Relaxed structures: Fm-3m CrN(100) on C2/m Ga2O3(100)

1 cell of CrN(100) on 1 of Ga2O3(100), with [011] along [010]; the film is strained by +1.8% and +0.7% in the plane and −1.4% along its normal. The learned potential PET-MAD placed the film on the substrate, for up to three pairs of terminations. DFT then relaxed up to 6 Å on each side of the interface, with the rest of the substrate held and the rest of the film rigid, and the same atoms of each slab alone.

The strained slab of Fm-3m CrN(100) alone (22 Cr and 22 N atoms), relaxed in r2SCAN+rVV10:
44
Lattice="3.0397 0 0 0 5.807 0 0 0 33.6" pbc="T T F"
N 1.52 1.45 6.56
Cr 0 2.873 6.61
N 1.52 4.354 6.56
Cr 0 5.777 6.61
N 0 0.115 8.575
Cr 1.52 1.537 8.597
N 0 3.019 8.575
Cr 1.52 4.44 8.597
Cr 0 0.201 10.665
N 1.52 1.653 10.668
Cr 0 3.104 10.665
N 1.52 4.557 10.668
N 0 0.303 12.713
Cr 1.52 1.755 12.713
N 0 3.207 12.713
Cr 1.52 4.659 12.713
Cr 0 0.409 14.757
N 1.52 1.86 14.757
Cr 0 3.312 14.757
N 1.52 4.764 14.757
N 0 0.514 16.8
Cr 1.52 1.966 16.8
N 0 3.417 16.8
Cr 1.52 4.869 16.8
Cr 0 0.619 18.843
N 1.52 2.071 18.843
Cr 0 3.522 18.843
N 1.52 4.974 18.843
N 0 0.724 20.887
Cr 1.52 2.176 20.887
N 0 3.627 20.887
Cr 1.52 5.079 20.887
Cr 0 0.829 22.93
N 1.52 2.281 22.93
Cr 0 3.733 22.93
N 1.52 5.184 22.93
N 0 0.934 24.974
Cr 1.52 2.386 24.974
N 0 3.838 24.974
Cr 1.52 5.29 24.974
Cr 0 1.039 27.017
N 1.52 2.491 27.017
Cr 0 3.943 27.017
N 1.52 5.395 27.017
